Relaxed structures from a DFT study of cleavage through a sheet of Hf on Al sites in the (111) plane of Al (Fm-3m); 3.63 Hf per nm² or 1 per 4 primitive cells of the plane, neutral cell, cut between atomic planes 2.30 Å apart

They can include metastable forms, forms that only their symmetry keeps from distorting, and reference structures, such as a clean host or a free molecule. Many lattices were held, and may come from another functional. Learned potentials proposed many of the starting structures, and made any amorphous part.

A slab (27 Al and 1 Hf atoms), relaxed in r2SCAN with the first 4 atoms held:
28
Lattice="5.6401 0 0 2.82 4.8844 0 0 0 26.3" pbc="T T F"
Al 1.407 0.814 13.158
Al 4.227 0.814 13.158
Al 2.817 3.256 13.158
Al 5.637 3.256 13.158
Al 1.407 0.814 6.215
Al 4.227 0.818 6.203
Al 2.82 3.255 6.203
Al 5.634 3.255 6.203
Al 2.819 1.629 8.529
Al 5.635 1.629 8.529
Al 4.227 4.068 8.529
Al 7.047 4.071 8.53
Al 0.001 0.002 10.839
Al 2.813 0.002 10.839
Al 1.407 2.438 10.839
Al 4.227 2.442 10.838
Al 2.821 1.631 15.468
Al 5.633 1.631 15.468
Al 4.227 4.066 15.468
Al 7.047 4.071 15.47
Al 7.047 2.454 17.739
Al 5.647 4.879 17.739
Al 8.447 4.879 17.739
Al 4.227 2.442 17.87
Hf 1.407 0.814 20.015
Al 4.227 0.812 20.276
Al 2.815 3.258 20.276
Al 5.639 3.258 20.276

A periodic cell of the crystal with a sheet of the guest (Al27Hf), relaxed in r2SCAN with its height free:
{"group": "R-3m", "cell": {"a": 5.64, "c": 48.785}, "sites": [["Al", "6c", 0, 0, 0.1427], ["Al", "6c", 0, 0, 0.2848], ["Al", "6c", 0, 0, 0.4296], ["Al", "9e", 0, 0.5, 0], ["Al", "18h", 0.0002, 0.5001, 0.4291], ["Al", "18h", 0.0002, 0.5001, 0.8569], ["Al", "18h", 0.0024, 0.5012, 0.2845], ["Hf", "3a", 0, 0, 0]]}
